Relaxed structures: I4/mmm In(110) on P63/mcm Sc5Si3(0001)

15 cells of In(110) on 3 of Sc5Si3(0001), with [3-35] along [1-100]; the film is strained by +0.2% and −2.7% in the plane and +3.0% along its normal. The learned potential PET-MAD placed the film on the substrate, for up to three pairs of terminations. DFT then relaxed up to 6 Å on each side of the interface, with the rest of the substrate held and the rest of the film rigid, and the same atoms of each slab alone.

The interface (In75Sc60Si36), relaxed in r2SCAN+rVV10:
171
Lattice="0 13.6526 0 -11.8235 -6.8263 0 0 0 34.56" pbc="T T F"
Si -10.334 -4.252 6.742
Si -6.395 -2.579 6.747
Sc -8.914 -1.783 6.72
Sc -5.821 -0.001 6.708
Sc -8.916 1.789 6.711
Sc -1.033 1.789 6.711
Si -6.393 2.574 6.742
Si -10.336 4.247 6.747
Si -2.454 4.247 6.747
Sc -4.973 5.043 6.72
Sc -9.762 6.825 6.708
Sc -1.879 6.825 6.708
Sc -4.974 8.615 6.711
Si -2.452 9.401 6.742
Sc -1.032 11.869 6.72
Si -10.861 0.001 6.754
Si -2.978 0.001 6.754
Si -6.92 6.827 6.754
Sc -7.886 -4.548 7.901
Sc -3.944 2.278 7.901
Sc -7.883 4.548 7.9
Sc 0 4.548 7.9
Sc -0.003 9.104 7.901
Sc -3.942 11.374 7.9
Sc -10.852 -5.143 9.483
Si -9.428 -2.676 9.467
Sc -6.912 -1.68 9.486
Sc -9.823 0.002 9.486
Si -4.792 0.001 9.457
Sc -1.941 0.002 9.486
Sc -6.911 1.684 9.483
Si -9.429 2.678 9.46
Si -1.547 2.678 9.46
Si -5.487 4.15 9.467
Sc -10.853 5.147 9.486
Sc -2.971 5.147 9.486
Si -8.733 6.828 9.457
Sc -5.882 6.829 9.486
Si -0.851 6.828 9.457
Sc -2.969 8.51 9.483
Si -5.488 9.505 9.46
Si -1.546 10.976 9.467
Sc -7.884 -4.551 10.902
Sc -3.944 -2.275 10.901
Sc -3.942 2.275 10.902
Sc -7.886 4.552 10.901
Sc -0.003 4.552 10.901
Sc -0.001 9.101 10.902
Sc -5.965 -0.003 12.35
Sc -8.843 1.656 12.342
Sc -0.957 1.66 12.348
Sc -4.904 5.161 12.345
Sc -9.907 6.825 12.347
Sc -2.027 6.829 12.342
Sc -4.899 8.484 12.345
Sc -0.959 11.992 12.345
Si -10.268 -4.126 12.397
Si -6.322 -2.704 12.4
Sc -8.843 -1.664 12.361
Si -11.005 -0.006 12.396
Si -3.119 0.003 12.397
Si -6.321 2.695 12.391
Si -10.265 4.121 12.393
Si -2.385 4.126 12.387
Si -7.061 6.824 12.387
Si -2.383 9.53 12.393
Sc -3.941 -2.271 13.824
Sc -3.934 2.28 13.831
Sc -7.876 4.544 13.817
Sc -0.018 4.542 13.832
Sc -7.881 9.096 13.82
Sc -0.003 9.095 13.82
Sc -9.829 -0.014 15.133
Sc -6.916 1.662 15.134
Si -9.466 2.732 15.131
Sc -10.851 5.139 15.127
Sc -2.986 5.157 15.12
Si -8.66 6.81 15.147
Sc -5.875 6.827 15.13
Si -1.575 10.918 15.146
Sc -10.87 -5.162 15.164
Si -9.478 -2.747 15.163
Sc -6.912 -1.686 15.18
Si -4.715 0.005 15.159
Sc -1.93 0.003 15.15
Si -1.593 2.742 15.212
Si -5.522 4.087 15.173
Si -0.782 6.824 15.165
Sc -2.976 8.511 15.152
Si -5.524 9.568 15.156
Sc -7.851 4.524 16.839
Sc -7.915 9.064 16.825
Sc -0.014 9.105 16.845
Sc -3.893 11.393 16.85
Sc -3.978 2.29 16.878
Sc -0.029 4.558 16.88
In -8.91 -1.687 17.646
In -5.926 0.016 17.646
In -8.819 1.626 17.57
In -9.921 6.837 17.614
In -2.084 6.753 17.618
In -4.932 8.45 17.615
In -0.94 12.062 17.632
In -1.015 1.732 17.737
In -4.87 5.122 17.677
In -6.405 -2.683 18.66
In -10.219 4.21 18.714
In -2.453 9.377 18.687
In -10.339 -4.195 18.787
In -7.014 6.781 18.819
In -10.974 0.047 18.9
In -3.091 0.091 18.851
In -6.379 2.634 18.971
In -2.382 4.156 19.04
In -0.206 0.033 20.624
In -8.796 1.324 20.603
In -0.251 9.974 20.603
In -3.194 11.482 20.611
In -6.468 -0.697 20.743
In -9.693 -2.109 20.831
In -8.063 4.624 20.82
In -4.734 5.735 20.831
In -1.567 6.637 20.822
In -5.572 8.967 20.789
In -4.009 2.306 20.869
In -8.845 8.061 20.964
In -10.787 -4.525 23.19
In -7.634 -3.615 23.19
In -11.575 -1.339 23.19
In -8.422 -0.429 23.19
In -5.269 0.481 23.19
In -2.116 1.391 23.19
In -9.211 2.757 23.19
In -6.058 3.667 23.19
In -2.905 4.577 23.19
In -9.999 5.942 23.19
In -6.846 6.853 23.19
In -3.693 7.763 23.19
In -0.54 8.673 23.19
In -4.481 10.948 23.19
In -1.328 11.858 23.19
In -9.604 -2.484 25.556
In -6.451 -1.574 25.556
In -3.298 -0.664 25.556
In -0.145 0.246 25.556
In -10.392 0.701 25.556
In -7.239 1.612 25.556
In -4.086 2.522 25.556
In -0.933 3.432 25.556
In -11.18 3.887 25.556
In -8.027 4.797 25.556
In -4.874 5.707 25.556
In -1.721 6.617 25.556
In -8.816 7.983 25.556
In -5.663 8.893 25.556
In -2.51 9.803 25.556
In -10.785 -4.526 27.943
In -7.632 -3.616 27.943
In -11.573 -1.341 27.943
In -8.42 -0.431 27.943
In -5.268 0.48 27.943
In -2.115 1.39 27.943
In -9.209 2.755 27.943
In -6.056 3.665 27.943
In -2.903 4.575 27.943
In -9.997 5.941 27.943
In -6.844 6.851 27.943
In -3.691 7.761 27.943
In -0.538 8.671 27.943
In -4.479 10.947 27.943
In -1.326 11.857 27.943

The strained slab of I4/mmm In(110) alone (In75), relaxed in r2SCAN+rVV10:
75
Lattice="0 13.6526 0 -11.8235 -6.8263 0 0 0 23.04" pbc="T T F"
In -10.755 -4.557 6.688
In -7.602 -3.647 6.688
In -11.543 -1.371 6.688
In -8.39 -0.461 6.688
In -5.237 0.449 6.688
In -2.084 1.359 6.688
In -9.178 2.724 6.688
In -6.026 3.635 6.688
In -2.873 4.545 6.688
In -9.967 5.91 6.688
In -6.814 6.82 6.688
In -3.661 7.73 6.688
In -0.508 8.641 6.688
In -4.449 10.916 6.688
In -1.296 11.826 6.688
In -9.573 -2.51 9.055
In -6.42 -1.599 9.055
In -3.267 -0.689 9.055
In -0.114 0.221 9.055
In -10.361 0.676 9.055
In -7.208 1.586 9.055
In -4.055 2.496 9.055
In -0.902 3.407 9.055
In -11.149 3.862 9.055
In -7.996 4.772 9.055
In -4.843 5.682 9.055
In -1.69 6.592 9.055
In -8.785 7.957 9.055
In -5.632 8.868 9.055
In -2.479 9.778 9.055
In -10.755 -4.558 11.52
In -7.602 -3.648 11.52
In -11.543 -1.372 11.52
In -8.39 -0.462 11.52
In -5.237 0.448 11.52
In -2.084 1.358 11.52
In -9.178 2.724 11.52
In -6.025 3.634 11.52
In -2.872 4.544 11.52
In -9.966 5.909 11.52
In -6.814 6.819 11.52
In -3.661 7.73 11.52
In -0.508 8.64 11.52
In -4.449 10.915 11.52
In -1.296 11.825 11.52
In -9.571 -2.517 13.886
In -6.418 -1.607 13.886
In -3.265 -0.697 13.886
In -0.113 0.213 13.886
In -10.36 0.668 13.886
In -7.207 1.579 13.886
In -4.054 2.489 13.886
In -0.901 3.399 13.886
In -11.148 3.854 13.886
In -7.995 4.764 13.886
In -4.842 5.674 13.886
In -1.689 6.584 13.886
In -8.783 7.95 13.886
In -5.63 8.86 13.886
In -2.477 9.77 13.886
In -10.753 -4.559 16.273
In -7.6 -3.649 16.273
In -11.541 -1.374 16.273
In -8.388 -0.464 16.273
In -5.235 0.447 16.273
In -2.082 1.357 16.273
In -9.176 2.722 16.273
In -6.023 3.632 16.273
In -2.87 4.542 16.273
In -9.964 5.908 16.273
In -6.811 6.818 16.273
In -3.659 7.728 16.273
In -0.506 8.638 16.273
In -4.447 10.914 16.273
In -1.294 11.824 16.273

The interface (In75Sc60Si36), relaxed in r2SCAN+rVV10:
171
Lattice="0 13.6526 0 -11.8235 -6.8263 0 0 0 35.84" pbc="T T F"
Sc -3.941 -2.27 6.89
Sc -7.882 4.556 6.89
Sc 0 4.557 6.89
Si -10.357 -4.112 8.221
Si -6.259 -2.627 8.23
Si -10.964 -0.09 8.225
Si -3.081 -0.09 8.225
Si -6.416 2.714 8.221
Si -10.201 4.199 8.23
Si -2.318 4.199 8.23
Si -7.022 6.736 8.225
Si -2.475 9.54 8.221
Sc -8.839 -1.722 8.423
Sc -5.913 0.031 8.415
Sc -8.894 1.692 8.425
Sc -1.011 1.692 8.425
Sc -4.898 5.104 8.423
Sc -9.854 6.858 8.415
Sc -1.972 6.858 8.415
Sc -4.952 8.518 8.425
Sc -0.957 11.93 8.423
Sc -7.884 -4.551 9.532
Sc -3.943 2.276 9.532
Sc -0.002 9.102 9.532
Sc -11.82 -2.276 9.738
Sc -7.879 4.551 9.738
Sc -3.938 11.377 9.738
Sc -10.858 -5.148 11.149
Si -9.402 -2.683 11.122
Sc -6.911 -1.671 11.148
Sc -9.815 -0.002 11.15
Si -4.796 0.025 11.118
Sc -1.933 -0.002 11.15
Sc -6.917 1.678 11.149
Si -9.444 2.661 11.118
Si -1.562 2.661 11.118
Si -5.461 4.143 11.122
Sc -10.852 5.156 11.148
Sc -2.97 5.156 11.148
Sc -5.874 6.824 11.15
Si -8.738 6.851 11.118
Si -0.855 6.851 11.118
Sc -2.976 8.504 11.149
Si -5.503 9.487 11.118
Si -1.52 10.97 11.122
Sc -7.882 -4.551 12.559
Sc -3.941 -2.275 12.559
Sc -3.941 2.275 12.559
Sc -7.882 4.551 12.559
Sc 0 4.551 12.559
Sc 0 9.102 12.559
Si -10.278 -4.118 14.046
Si -6.316 -2.685 14.027
Sc -8.845 -1.669 13.985
Sc -5.97 0.016 13.991
Si -3.121 -0.007 14.035
Sc -8.848 1.658 14.027
Sc -0.97 1.664 13.98
Si -10.257 4.139 14.029
Sc -4.893 5.165 14.001
Sc -9.905 6.836 13.987
Si -7.06 6.813 14.031
Sc -2.019 6.84 13.986
Sc -4.917 8.495 13.981
Si -2.397 9.533 14.022
Sc -0.96 11.989 13.984
Si -11.007 -0.007 14.071
Si -6.335 2.712 14.053
Si -2.365 4.136 14.062
Sc -3.95 2.303 15.447
Sc -7.879 9.099 15.443
Sc -11.821 2.302 15.456
Sc -7.886 4.529 15.51
Sc -0.002 4.55 15.589
Sc -3.948 11.366 15.552
Sc -10.857 -5.144 16.742
Sc -6.883 -1.677 16.725
Sc -1.968 -0.013 16.726
Si -4.743 0.068 16.712
Sc -5.911 6.813 16.744
Si -8.7 6.884 16.743
Sc -2.988 8.535 16.702
Si -9.386 -2.74 16.78
Sc -9.854 -0.029 16.802
Si -9.509 2.671 16.813
Si -1.607 2.684 16.776
Si -5.469 4.095 16.775
Sc -10.834 5.141 16.786
Sc -2.96 5.15 16.828
Si -0.826 6.91 16.763
Si -5.559 9.52 16.791
Si -1.515 10.936 16.761
Sc -6.904 1.684 16.955
Sc -7.921 -4.455 18.538
Sc -3.898 2.279 18.496
In -8.079 4.567 18.541
Sc -0.055 9.112 18.558
In -3.362 10.758 18.923
In -10.688 -3.443 19.341
In -5.112 -0.529 19.33
In -1.063 1.284 19.252
In -8.995 1.438 19.328
In -5.044 5.263 19.332
In -9.888 6.928 19.342
In -2.374 7.213 19.299
In -5.147 8.331 19.317
In -8.048 -1.458 19.424
In -0.526 11.964 19.425
In -11.343 -0.606 19.546
In -1.992 4.246 19.706
In -6.372 2.331 20.159
In -7.486 7.42 21.14
In -3.185 0.892 21.387
In -5.467 -3.093 21.588
In -8.73 -3.563 21.745
In -10.241 2.689 21.701
In -7.597 4.531 21.695
In -1.344 8.6 21.77
In -4.181 3.862 21.876
In -2.337 11.596 21.9
In -9.481 -0.512 22.031
In -0.011 2.065 22.032
In -10.837 5.772 22.03
In -4.408 7.25 22.052
In -6.3 0.084 22.169
In -0.812 5.255 22.199
In -10.627 -2.781 24.334
In -7.474 -1.87 24.334
In -4.321 -0.96 24.334
In -1.168 -0.05 24.334
In -11.415 0.405 24.334
In -8.262 1.315 24.334
In -5.109 2.225 24.334
In -1.957 3.136 24.334
In -9.051 4.501 24.334
In -5.898 5.411 24.334
In -2.745 6.321 24.334
In -9.839 7.686 24.334
In -6.686 8.597 24.334
In -3.533 9.507 24.334
In -0.38 10.417 24.334
In -11.808 -4.836 26.7
In -8.655 -3.926 26.7
In -5.503 -3.015 26.7
In -9.444 -0.74 26.7
In -6.291 0.17 26.7
In -3.138 1.08 26.7
In -10.232 2.446 26.7
In -7.079 3.356 26.7
In -3.926 4.266 26.7
In -0.773 5.176 26.7
In -11.02 5.631 26.7
In -7.867 6.541 26.7
In -4.714 7.452 26.7
In -1.561 8.362 26.7
In -2.35 11.547 26.7
In -10.625 -2.782 29.087
In -7.472 -1.872 29.087
In -4.319 -0.962 29.087
In -1.166 -0.052 29.087
In -11.413 0.404 29.087
In -8.26 1.314 29.087
In -5.107 2.224 29.087
In -1.954 3.134 29.087
In -9.049 4.499 29.087
In -5.896 5.41 29.087
In -2.743 6.32 29.087
In -9.837 7.685 29.087
In -6.684 8.595 29.087
In -3.531 9.505 29.087
In -0.378 10.415 29.087

The interface (In75Sc60Si36), relaxed in r2SCAN+rVV10:
171
Lattice="0 13.6526 0 -11.8235 -6.8263 0 0 0 35.84" pbc="T T F"
Sc -7.88 -4.548 6.887
Sc -11.818 -2.268 6.886
Sc -3.936 -2.268 6.886
Sc -11.821 2.278 6.887
Sc -3.939 2.278 6.887
Sc -7.877 4.558 6.886
Si -10.242 -4.091 8.223
Si -6.298 -2.735 8.222
Si -11.037 0.002 8.225
Si -3.154 0.002 8.225
Si -6.301 2.735 8.223
Si -10.239 4.091 8.222
Si -2.357 4.091 8.222
Si -7.096 6.829 8.225
Si -2.36 9.561 8.223
Sc -8.845 -1.672 8.492
Sc -5.95 -0.001 8.488
Sc -8.844 1.673 8.493
Sc -0.962 1.673 8.493
Sc -4.904 5.154 8.492
Sc -9.891 6.826 8.488
Sc -2.009 6.826 8.488
Sc -4.903 8.499 8.493
Sc -0.963 11.98 8.492
Sc -7.881 -4.55 9.756
Sc -11.821 -2.276 9.755
Sc -11.822 2.276 9.756
Sc -3.94 2.276 9.756
Sc -7.88 4.55 9.755
Sc -3.939 11.377 9.755
Si -9.424 -2.675 11.204
Si -4.792 0.001 11.203
Si -9.425 2.675 11.202
Si -1.543 2.675 11.202
Si -5.483 4.151 11.204
Si -8.733 6.828 11.203
Si -0.851 6.828 11.203
Si -5.484 9.502 11.202
Si -1.542 10.978 11.204
Sc -10.857 -5.156 11.255
Sc -6.918 -1.666 11.255
Sc -9.806 0.001 11.257
Sc -1.924 0.001 11.257
Sc -6.916 1.67 11.255
Sc -10.859 5.16 11.255
Sc -2.976 5.16 11.255
Sc -5.865 6.828 11.257
Sc -2.975 8.496 11.255
Sc -3.947 2.279 12.669
Sc -7.875 4.546 12.669
Sc -0.008 4.557 12.66
Sc -7.871 9.097 12.661
Sc -0.009 9.108 12.689
Sc -3.93 11.371 12.688
Si -10.264 -4.128 14.121
Si -6.324 -2.703 14.132
Sc -8.848 -1.675 14.084
Si -11.001 -0.003 14.131
Sc -5.971 0.002 14.119
Sc -8.835 1.655 14.12
Sc -0.971 1.665 14.089
Si -6.324 2.698 14.118
Si -2.39 4.128 14.128
Sc -4.897 5.169 14.113
Sc -9.895 6.817 14.089
Si -7.052 6.819 14.129
Sc -2.027 6.841 14.118
Sc -4.884 8.491 14.118
Sc -0.948 12.009 14.107
Si -3.133 0.012 14.154
Si -10.245 4.118 14.155
Si -2.362 9.56 14.225
Sc -3.975 2.298 15.593
Sc -7.845 4.532 15.594
Sc -0.019 4.527 15.565
Sc -7.892 9.073 15.565
Sc -3.978 -2.227 15.652
Sc -11.762 2.266 15.652
Si -9.438 -2.695 16.744
Si -1.563 10.944 16.694
Si -1.542 2.641 16.779
Si -8.763 6.811 16.779
Si -0.819 6.807 16.757
Si -5.517 9.52 16.756
Sc -10.851 -5.143 16.85
Sc -6.907 -1.724 16.904
Sc -9.862 -0.018 16.904
Si -4.796 0.022 16.858
Si -9.406 2.684 16.858
Si -5.461 4.193 16.857
Sc -1.971 -0.025 16.999
Sc -10.858 5.106 17
Sc -2.936 5.126 16.994
Sc -5.914 6.846 16.992
Sc -2.953 8.536 17.002
Sc -6.872 1.749 17.08
In -3.797 2.419 18.606
In -0.063 4.321 18.589
In -7.827 4.752 18.608
In -8.048 8.935 18.588
In -11.656 -6.532 19.324
In -8.79 -1.572 19.448
In -3.986 6.751 19.378
In -0.861 7.446 19.404
In -4.938 9.811 19.4
In -1.769 10.583 19.36
In -5.835 -0.539 19.505
In -9.377 1.505 19.505
In -2.746 -0.097 20.035
In -10.533 4.404 20.035
In -6.437 2.507 20.148
In -2.471 4.436 20.469
In -6.748 6.913 20.472
In -10.308 -4.199 20.61
In -7.289 -3.624 21.637
In -11.319 -1.299 21.638
In -5.191 4.667 21.844
In -1.324 2.09 21.919
In -9.356 6.728 21.919
In -0.033 9.024 21.87
In -4.002 11.315 21.873
In -7.949 -0.104 22.027
In -3.24 8.053 21.982
In -4.665 1.01 22.112
In -8.622 3.296 22.113
In -0.758 12.346 22.09
In -11.406 -6.089 24.307
In -9.041 -1.994 24.307
In -5.888 -1.083 24.307
In -2.736 -0.173 24.307
In -9.83 1.192 24.307
In -6.677 2.102 24.307
In -3.524 3.012 24.307
In -0.371 3.923 24.307
In -10.618 4.378 24.307
In -7.465 5.288 24.307
In -4.312 6.198 24.307
In -1.159 7.108 24.307
In -8.253 8.473 24.307
In -5.1 9.384 24.307
In -1.947 10.294 24.307
In -10.223 -4.049 26.672
In -7.07 -3.139 26.672
In -3.917 -2.228 26.672
In -11.011 -0.863 26.672
In -7.858 0.047 26.672
In -4.705 0.957 26.672
In -1.552 1.867 26.672
In -11.799 2.322 26.672
In -8.646 3.233 26.672
In -5.493 4.143 26.672
In -2.34 5.053 26.672
In -9.434 6.418 26.672
In -6.282 7.328 26.672
In -3.129 8.238 26.672
In -0.764 12.334 26.672
In -11.404 -6.091 29.059
In -9.039 -1.995 29.059
In -5.886 -1.085 29.059
In -2.733 -0.175 29.059
In -9.828 1.191 29.059
In -6.675 2.101 29.059
In -3.522 3.011 29.059
In -0.369 3.921 29.059
In -10.616 4.376 29.059
In -7.463 5.286 29.059
In -4.31 6.196 29.059
In -1.157 7.107 29.059
In -8.251 8.472 29.059
In -5.098 9.382 29.059
In -1.945 10.292 29.059
